Relaxed structures from a DFT study of the (021) twin boundary in MnP-type NiSi

They can include metastable forms and reference structures, such as a clean host or a free molecule. Learned potentials proposed many of the starting structures, and made any amorphous part.

One form of the boundary (60 Ni and 60 Si atoms), relaxed in r2SCAN:
120
Lattice="5.111 0 0 0 11.6292 0 0 0 24.1294" pbc="T T T"
Si 4.713 10.807 0.11
Ni 1.229 4.327 0.265
Ni 3.791 3.698 0.391
Si 2.206 8.898 0.7
Si 0.349 2.228 0.889
Ni 3.875 7.433 1.063
Ni 1.316 6.802 1.286
Si 2.921 0.488 1.418
Si 4.745 5.327 1.695
Ni 1.24 10.642 1.827
Ni 3.791 10.011 2.05
Si 2.206 3.587 2.224
Si 0.349 8.546 2.413
Ni 3.876 2.117 2.722
Ni 1.326 1.488 2.847
Si 2.953 6.637 3.003
Si 4.815 0.026 3.354
Ni 1.221 5.255 3.495
Ni 3.797 4.596 3.679
Si 2.182 9.914 3.816
Si 0.378 3.162 4.14
Ni 3.85 8.407 4.116
Ni 1.312 7.702 4.277
Si 2.865 1.315 4.684
Si 4.678 6.329 4.945
Ni 3.791 10.85 5.225
Ni 1.254 11.45 5.293
Si 2.238 4.478 5.395
Si 0.343 9.351 5.444
Ni 3.888 3.01 5.845
Ni 1.288 2.392 6.086
Si 2.782 8.028 6.116
Ni 1.321 6.232 6.479
Si 4.715 0.878 6.563
Ni 3.916 6.301 7.138
Si 2.564 10.099 7.438
Si 0.299 7.941 7.488
Ni 4.992 10.174 7.497
Si 2.855 2.126 7.69
Si 0.008 4.285 7.739
Ni 2.436 4.36 7.68
Ni 1.361 0.487 8.039
Si 2.16 6.693 8.615
Ni 3.877 0.417 8.698
Si 0.226 2.213 9.062
Ni 3.843 8.206 9.091
Ni 1.333 8.825 9.333
Si 2.899 3.536 9.734
Si 4.794 10.292 9.782
Ni 3.809 5.635 9.885
Ni 1.236 5.036 9.952
Si 2.123 0.514 10.233
Si 0.309 7.129 10.494
Ni 3.867 1.887 10.901
Si 2.933 8.976 11.038
Ni 1.294 2.593 11.062
Si 4.738 4.099 11.362
Ni 1.241 10.41 11.498
Ni 3.776 11.069 11.682
Si 2.26 5.84 11.823
Si 0.398 0.822 12.174
Ni 3.882 7.303 12.33
Ni 1.32 7.931 12.456
Si 2.905 2.732 12.765
Si 4.762 9.401 12.953
Ni 1.236 4.197 13.128
Ni 3.795 4.828 13.351
Si 2.19 11.142 13.483
Si 0.366 6.302 13.759
Ni 3.872 0.987 13.892
Ni 1.32 1.618 14.115
Si 2.905 8.043 14.289
Si 4.762 3.083 14.477
Ni 1.235 9.513 14.786
Ni 3.785 10.141 14.912
Si 2.158 4.992 15.068
Si 0.296 11.603 15.419
Ni 3.89 6.375 15.56
Ni 1.314 7.034 15.744
Si 2.929 1.715 15.881
Ni 1.261 3.222 16.18
Si 4.733 8.468 16.204
Ni 3.799 3.928 16.342
Si 2.246 10.314 16.749
Si 0.433 5.3 17.009
Ni 1.32 0.779 17.29
Ni 3.857 0.179 17.357
Si 4.768 2.278 17.508
Si 2.873 7.152 17.46
Ni 1.223 8.619 17.909
Si 2.33 3.601 18.18
Ni 3.823 9.238 18.151
Ni 3.79 5.397 18.544
Si 0.396 10.751 18.628
Ni 1.195 5.328 19.203
Si 2.547 1.53 19.503
Ni 0.119 1.455 19.562
Si 4.812 3.688 19.553
Ni 2.675 7.27 19.745
Si 5.103 7.345 19.804
Si 2.256 9.503 19.754
Ni 3.75 11.143 20.104
Si 2.951 4.936 20.679
Ni 1.234 11.212 20.763
Si 4.885 9.416 21.127
Ni 1.268 3.423 21.156
Ni 3.779 2.804 21.398
Si 0.318 1.337 21.847
Si 2.212 8.093 21.799
Ni 1.302 5.994 21.95
Ni 3.875 6.593 22.017
Si 2.988 11.115 22.297
Si 4.802 4.5 22.558
Ni 1.244 9.742 22.965
Si 2.178 2.653 23.103
Ni 3.817 9.036 23.127
Si 0.373 7.53 23.426
Ni 3.87 1.219 23.563
Ni 1.335 0.56 23.747
Si 2.852 5.789 23.888

One form of the boundary (64 Ni and 64 Si atoms), relaxed in r2SCAN:
128
Lattice="5.111 0 0 0 11.6292 0 0 0 25.6589" pbc="T T T"
Si 3.461 11.196 0.123
Ni 5.07 4.798 0.336
Ni 2.51 4.151 0.548
Si 0.926 9.405 0.681
Si 4.206 2.703 0.959
Ni 2.601 7.959 1.146
Ni 0.037 7.288 1.327
Si 1.641 0.89 1.45
Si 3.491 5.832 1.831
Ni 5.067 11.1 1.891
Ni 2.526 10.465 2.095
Si 0.904 4.079 2.328
Si 4.216 9.016 2.528
Ni 2.582 2.56 2.655
Ni 0.015 1.925 2.923
Si 1.643 7.121 3.055
Si 3.474 0.436 3.465
Ni 2.449 5.077 3.716
Ni 5.034 5.723 3.668
Si 1 10.374 3.869
Si 4.123 3.628 4.106
Ni 2.612 8.85 4.227
Ni 0.109 8.234 4.401
Si 1.668 1.781 4.555
Ni 5.087 0.285 5.197
Si 0.858 4.89 5.627
Si 4.095 6.697 5.619
Si 4.159 9.901 5.553
Ni 2.49 11.51 5.671
Ni 2.56 3.499 5.798
Ni 0.008 2.693 5.896
Si 1.777 7.532 5.879
Si 1.777 1.717 7.001
Ni 0.008 8.507 6.984
Ni 2.56 9.314 7.082
Ni 2.49 5.695 7.209
Si 4.095 0.882 7.261
Si 4.159 4.086 7.327
Si 0.858 10.705 7.254
Ni 5.087 6.1 7.683
Si 1.668 7.595 8.325
Ni 0.109 2.419 8.479
Ni 2.612 3.035 8.653
Si 4.123 9.443 8.774
Si 1 4.56 9.011
Ni 2.449 10.892 9.164
Ni 5.034 11.538 9.212
Si 3.474 6.251 9.415
Si 1.643 1.307 9.825
Ni 0.015 7.74 9.957
Ni 2.582 8.375 10.225
Si 4.216 3.202 10.352
Si 0.904 9.893 10.552
Ni 2.526 4.65 10.785
Si 3.491 0.017 11.049
Ni 5.067 5.286 10.989
Si 1.641 6.704 11.43
Ni 0.037 1.474 11.553
Ni 2.601 2.144 11.734
Si 4.206 8.517 11.921
Si 0.926 3.59 12.199
Ni 2.51 9.966 12.332
Ni 5.07 10.612 12.544
Si 3.461 5.381 12.757
Si 1.65 0.433 12.953
Ni 0.041 6.831 13.166
Ni 2.601 7.478 13.377
Si 4.185 2.225 13.51
Si 0.905 8.927 13.788
Ni 2.51 3.67 13.976
Ni 5.074 4.341 14.156
Si 3.47 10.74 14.279
Ni 0.044 0.529 14.721
Si 1.62 5.797 14.661
Ni 2.585 1.164 14.924
Si 4.208 7.55 15.158
Si 0.895 2.613 15.357
Ni 2.529 9.069 15.485
Ni 5.096 9.704 15.753
Si 3.468 4.508 15.885
Si 1.637 11.193 16.295
Ni 0.077 5.906 16.498
Ni 2.662 6.552 16.545
Si 4.111 1.255 16.698
Si 0.988 8.001 16.936
Ni 2.499 2.779 17.057
Ni 5.002 3.395 17.231
Si 3.443 9.849 17.384
Ni 0.024 11.344 18.026
Si 0.952 1.729 18.382
Si 1.016 4.933 18.449
Ni 2.621 0.12 18.5
Si 4.253 6.739 18.456
Ni 2.551 8.13 18.627
Si 3.334 4.097 18.709
Ni 5.103 8.937 18.725
Ni 5.103 3.122 19.814
Si 3.334 9.912 19.83
Ni 2.551 2.316 19.912
Ni 2.621 5.934 20.039
Si 4.253 0.925 20.083
Si 1.016 10.747 20.09
Si 0.952 7.543 20.157
Ni 0.024 5.529 20.513
Si 3.443 4.034 21.155
Ni 5.002 9.21 21.308
Ni 2.499 8.594 21.482
Si 0.988 2.187 21.603
Si 4.111 7.07 21.841
Ni 0.077 0.091 22.041
Ni 2.662 0.737 21.994
Si 1.637 5.378 22.244
Si 3.468 10.322 22.654
Ni 5.096 3.89 22.786
Ni 2.529 3.254 23.054
Si 0.895 8.428 23.182
Si 4.208 1.736 23.381
Ni 2.585 6.979 23.615
Ni 0.044 6.344 23.818
Si 1.62 11.612 23.878
Si 3.47 4.925 24.26
Ni 5.074 10.156 24.383
Ni 2.51 9.485 24.563
Si 0.905 3.112 24.751
Si 4.185 8.039 25.029
Ni 2.601 1.664 25.162
Ni 0.041 1.017 25.373
Si 1.65 6.248 25.586

One form of the boundary (60 Ni and 60 Si atoms), relaxed in r2SCAN:
120
Lattice="5.111 0 0 0 11.6292 0 0 0 24.1823" pbc="T T T"
Ni 3.087 9.055 0.135
Ni 0.532 8.388 0.296
Si 2.125 1.954 0.515
Si 3.948 6.972 0.729
Ni 0.444 0.51 0.953
Si 1.396 5.209 1.23
Ni 3.002 11.499 1.177
Si 4.678 10.026 1.627
Ni 3.065 3.718 1.652
Ni 0.521 3.074 1.84
Si 2.116 8.351 2.113
Si 3.988 1.608 2.333
Ni 0.429 6.878 2.5
Ni 2.976 6.239 2.674
Si 1.391 11.401 2.937
Si 4.646 4.773 3.06
Ni 3.088 9.959 3.48
Si 2.099 2.934 3.601
Ni 0.514 9.307 3.632
Ni 0.431 1.487 4.108
Si 3.958 7.839 4.052
Ni 3.005 0.821 4.228
Si 1.363 6.04 4.439
Ni 3.087 4.64 4.825
Si 4.816 11.067 4.813
Ni 0.535 3.915 4.94
Si 3.859 2.63 5.278
Si 2.014 9.034 5.342
Ni 2.964 6.889 5.887
Ni 0.375 7.575 5.853
Si 2.862 11.262 6.233
Si 4.805 5.447 6.289
Ni 4.702 1.074 6.636
Ni 2.18 1.76 6.669
Si 0.542 3.22 7.181
Si 3.807 8.445 7.245
Ni 2.021 9.73 7.582
Si 2.851 5.253 7.71
Ni 4.579 10.455 7.698
Si 1.193 0.225 8.083
Ni 4.661 6.635 8.295
Ni 2.124 7.301 8.414
Si 3.709 2.024 8.47
Ni 2.041 3.492 8.89
Si 0.456 8.749 8.921
Ni 4.578 4.145 9.042
Si 3.02 10.588 9.462
Si 1.165 5.586 9.585
Ni 4.69 0.425 9.848
Ni 2.127 1.064 10.022
Si 3.679 7.423 10.189
Si 0.439 2.537 10.409
Ni 2.034 8.889 10.682
Si 2.988 4.211 10.895
Ni 4.602 9.533 10.87
Ni 4.665 5.685 11.345
Si 1.16 11.023 11.292
Ni 2.112 6.325 11.569
Si 3.719 1.158 11.793
Si 0.43 7.768 12.007
Ni 2.024 2.574 12.226
Ni 4.58 3.241 12.387
Si 2.986 9.676 12.606
Si 1.163 4.657 12.82
Ni 4.667 11.119 13.044
Ni 2.109 0.13 13.268
Si 3.715 6.421 13.321
Si 0.433 1.603 13.718
Ni 2.046 7.911 13.743
Ni 4.59 8.555 13.931
Si 2.995 3.278 14.204
Si 1.123 10.021 14.424
Ni 4.682 4.751 14.591
Ni 2.135 5.39 14.765
Si 3.72 0.228 15.028
Si 0.465 6.856 15.151
Ni 2.023 1.67 15.572
Ni 4.597 2.323 15.723
Si 3.012 8.695 15.692
Si 1.153 3.79 16.143
Ni 4.68 10.142 16.199
Ni 2.106 10.808 16.319
Si 3.748 5.589 16.53
Si 0.295 0.562 16.904
Ni 2.024 6.989 16.916
Ni 4.576 7.714 17.031
Si 3.097 2.595 17.433
Si 1.252 8.999 17.369
Ni 4.736 4.055 17.944
Ni 2.147 4.741 17.978
Si 2.249 0.367 18.324
Si 0.306 6.182 18.381
Ni 0.409 10.555 18.727
Ni 2.931 9.869 18.76
Si 1.304 3.184 19.336
Si 4.569 8.41 19.272
Ni 3.09 1.899 19.673
Ni 0.532 1.174 19.789
Si 2.26 6.377 19.801
Si 3.918 11.404 20.174
Ni 0.45 4.994 20.386
Ni 2.987 4.328 20.505
Si 1.402 9.605 20.562
Si 4.655 2.88 21.012
Ni 3.07 8.137 20.981
Ni 0.533 7.485 21.133
Si 2.091 1.041 21.553
Si 3.946 6.043 21.676
Ni 0.421 11.205 21.94
Ni 2.984 10.566 22.113
Si 1.432 4.206 22.28
Si 4.672 9.092 22.5
Ni 3.077 2.741 22.773
Ni 0.509 2.097 22.961
Si 2.123 7.418 22.986
Si 3.951 0.606 23.383
Ni 0.446 5.945 23.436
Ni 2.999 5.304 23.66
Si 1.392 10.471 23.884
Si 4.681 3.861 24.098

The cleaved cell (64 Ni and 64 Si atoms), relaxed in r2SCAN:
128
Lattice="5.111 0 0 0 11.6292 0 0 0 38.6589" pbc="T T F"
Si 1.328 7.11 5.943
Si 3.55 7.331 6.526
Ni 0.092 8.697 6.963
Ni 2.546 9.258 7.21
Si 4.196 4.008 7.406
Ni 2.544 5.574 7.645
Si 0.887 10.777 7.593
Ni 5.092 6.143 7.755
Si 1.617 7.606 8.384
Ni 0.059 2.373 8.596
Ni 2.624 3.103 8.685
Si 4.185 9.507 8.813
Si 0.954 4.466 9
Ni 2.497 10.884 9.253
Ni 5.101 11.532 9.516
Si 3.507 6.259 9.585
Si 1.742 1.361 9.767
Ni 0.036 7.74 10.071
Ni 2.626 8.362 10.267
Si 4.149 3.142 10.381
Si 0.963 9.846 10.649
Ni 2.522 4.621 10.888
Ni 5.086 5.237 11.015
Si 3.462 0.041 11.153
Si 1.649 6.694 11.488
Ni 0.063 1.492 11.588
Ni 2.6 2.126 11.837
Si 4.209 8.508 12.008
Si 0.91 3.561 12.257
Ni 2.528 9.953 12.437
Ni 5.086 10.617 12.585
Si 3.495 5.377 12.812
Si 1.648 0.43 13.029
Ni 0.064 6.827 13.239
Ni 2.615 7.458 13.451
Si 4.212 2.22 13.564
Si 0.913 8.926 13.853
Ni 2.526 3.678 14.015
Ni 5.087 4.335 14.228
Si 3.508 10.745 14.35
Si 1.635 5.787 14.727
Ni 0.063 0.533 14.8
Ni 2.605 1.174 14.984
Si 4.23 7.551 15.226
Si 0.922 2.621 15.425
Ni 2.547 9.071 15.528
Ni 0.002 9.698 15.834
Si 3.475 4.496 15.948
Si 1.651 11.196 16.353
Ni 0.092 5.9 16.56
Ni 2.681 6.551 16.603
Si 4.121 1.259 16.769
Si 1.013 7.994 17
Ni 2.513 2.778 17.152
Ni 5.017 3.396 17.294
Si 3.448 9.842 17.439
Ni 0.034 11.339 18.09
Si 0.952 1.722 18.45
Ni 2.636 0.132 18.537
Si 1.039 4.929 18.511
Si 4.264 6.739 18.511
Ni 2.567 8.135 18.704
Si 3.363 4.122 18.779
Ni 0.008 8.938 18.777
Ni 0.008 3.123 19.882
Si 3.363 9.937 19.88
Ni 2.567 2.321 19.955
Si 4.264 0.924 20.148
Ni 2.636 5.947 20.122
Si 1.039 10.744 20.148
Si 0.952 7.537 20.209
Ni 0.034 5.524 20.569
Si 3.448 4.027 21.22
Ni 5.017 9.211 21.365
Ni 2.513 8.592 21.507
Si 1.013 2.179 21.659
Si 4.121 7.073 21.89
Ni 0.092 0.086 22.099
Ni 2.681 0.737 22.056
Si 1.651 5.381 22.306
Si 3.475 10.311 22.711
Ni 0.002 3.883 22.825
Ni 2.547 3.256 23.131
Si 0.922 8.436 23.234
Si 4.23 1.736 23.433
Ni 2.605 6.988 23.675
Ni 0.063 6.347 23.859
Si 1.635 11.602 23.932
Si 3.508 4.931 24.309
Ni 5.087 10.15 24.431
Ni 2.526 9.492 24.644
Si 0.913 3.111 24.806
Si 4.212 8.035 25.095
Ni 2.615 1.643 25.208
Ni 0.064 1.013 25.42
Si 1.648 6.244 25.63
Si 3.495 11.192 25.847
Ni 5.086 4.803 26.074
Ni 2.528 4.138 26.222
Si 0.91 9.376 26.402
Si 4.209 2.693 26.651
Ni 2.6 7.941 26.822
Ni 0.063 7.307 27.071
Si 1.649 0.879 27.171
Si 3.462 5.856 27.506
Ni 5.086 11.052 27.644
Ni 2.522 10.435 27.771
Si 0.963 4.032 28.01
Si 4.149 8.957 28.278
Ni 2.626 2.547 28.391
Ni 0.036 1.925 28.588
Si 1.742 7.176 28.892
Si 3.507 0.445 29.074
Ni 5.101 5.717 29.143
Ni 2.497 5.07 29.406
Si 0.954 10.281 29.659
Si 4.185 3.693 29.846
Ni 2.624 8.918 29.974
Ni 0.059 8.187 30.063
Si 1.617 1.792 30.275
Ni 5.092 0.329 30.904
Ni 2.544 11.389 31.014
Si 0.887 4.962 31.066
Si 4.196 9.823 31.253
Ni 2.546 3.443 31.449
Ni 0.092 2.883 31.696
Si 3.55 1.516 32.133
Si 1.328 1.295 32.716

The cleaved cell (64 Ni and 64 Si atoms), relaxed in r2SCAN:
128
Lattice="5.111 0 0 0 11.6292 0 0 0 38.6589" pbc="T T F"
Ni 0.002 3.198 6.881
Ni 2.632 3.925 6.925
Si 0.816 5.225 7.084
Si 4.225 10.379 7.056
Si 1.773 7.309 7.243
Ni 2.542 0.125 7.496
Ni 5.066 0.767 7.692
Si 1.736 2.179 7.876
Ni 0.079 8.641 8.104
Ni 2.618 9.207 8.205
Si 4.127 4.18 8.553
Si 0.976 10.669 8.651
Ni 2.456 5.611 8.896
Ni 5.097 6.203 9.093
Si 3.48 1.004 9.283
Si 1.66 7.667 9.628
Ni 0.063 2.461 9.674
Ni 2.591 3.058 9.955
Si 4.16 9.352 9.982
Si 0.936 4.548 10.328
Ni 2.532 10.863 10.465
Ni 5.088 11.501 10.603
Si 3.492 6.301 10.815
Si 1.614 1.34 11.087
Ni 0.043 7.752 11.313
Ni 2.614 8.409 11.536
Si 4.228 3.182 11.637
Si 0.918 9.861 11.9
Ni 2.533 4.63 12.112
Ni 5.082 5.272 12.305
Si 3.501 -0.001 12.406
Si 1.668 6.711 12.749
Ni 0.049 1.469 12.881
Ni 2.608 2.121 13.013
Si 4.215 8.511 13.264
Si 0.928 3.568 13.509
Ni 2.528 9.956 13.685
Ni 5.088 10.614 13.868
Si 3.481 5.38 14.073
Si 1.663 0.437 14.279
Ni 0.061 6.822 14.493
Ni 2.617 7.464 14.713
Si 4.195 2.218 14.831
Si 0.914 8.918 15.115
Ni 2.523 3.67 15.262
Ni 5.089 4.332 15.476
Si 3.494 10.743 15.614
Si 1.632 5.786 15.983
Ni 0.06 0.53 16.05
Ni 2.601 1.168 16.25
Si 4.229 7.541 16.487
Si 0.922 2.62 16.685
Ni 2.546 9.063 16.792
Ni 0.002 9.695 17.088
Si 3.476 4.486 17.199
Si 1.653 11.189 17.614
Ni 0.092 5.892 17.82
Ni 2.68 6.54 17.863
Si 4.122 1.257 18.023
Si 1.012 7.987 18.259
Ni 2.512 2.774 18.41
Ni 5.016 3.391 18.555
Si 3.45 9.838 18.698
Ni 0.036 11.337 19.341
Si 0.956 1.72 19.713
Ni 2.637 0.126 19.805
Si 1.038 4.921 19.774
Si 4.265 6.733 19.773
Si 3.363 4.112 20.04
Ni 2.567 8.128 19.958
Ni 0.008 8.934 20.035
Ni 0.008 3.12 21.142
Si 3.36 9.93 21.134
Ni 2.565 2.321 21.229
Si 4.258 0.921 21.412
Ni 2.635 5.937 21.374
Si 1.038 10.742 21.405
Si 0.956 7.538 21.471
Ni 0.036 5.527 21.832
Si 3.457 4.033 22.485
Ni 5.012 9.213 22.62
Ni 2.512 8.601 22.765
Si 1.01 2.187 22.93
Si 4.123 7.077 23.153
Ni 2.683 0.753 23.348
Ni 0.088 0.084 23.355
Si 1.65 5.391 23.569
Si 3.468 10.316 23.976
Ni 0.005 3.894 24.11
Ni 2.554 3.262 24.392
Si 0.917 8.45 24.493
Si 4.246 1.734 24.703
Ni 2.603 7.007 24.925
Ni 0.067 6.372 25.144
Si 1.618 11.594 25.198
Si 3.497 4.96 25.545
Ni 5.075 10.151 25.707
Ni 2.511 9.497 25.913
Si 0.918 3.086 26.06
Ni 2.623 1.636 26.443
Si 4.177 8.054 26.368
Ni 0.062 1.002 26.713
Si 1.665 6.268 26.897
Si 3.492 11.174 27.156
Ni 5.1 4.788 27.292
Ni 2.524 4.151 27.437
Si 0.93 9.417 27.679
Si 4.182 2.69 27.912
Ni 2.589 7.922 28.193
Ni 0.045 7.295 28.288
Si 1.674 0.91 28.41
Si 3.521 5.788 28.737
Ni 5.103 11.101 28.993
Ni 2.497 10.438 29.118
Si 0.924 3.99 29.272
Si 4.229 9.038 29.496
Ni 2.624 2.577 29.638
Ni 0.037 1.89 29.851
Si 1.614 6.931 30.084
Si 3.437 0.53 30.252
Ni 5.023 5.573 30.524
Ni 2.55 4.928 30.603
Si 0.926 9.997 30.937
Si 4.225 3.525 31.031
Ni 2.652 8.628 31.001
Si 1.274 0.626 31.229
Ni 0.026 7.999 31.218
Si 3.436 6.682 31.778
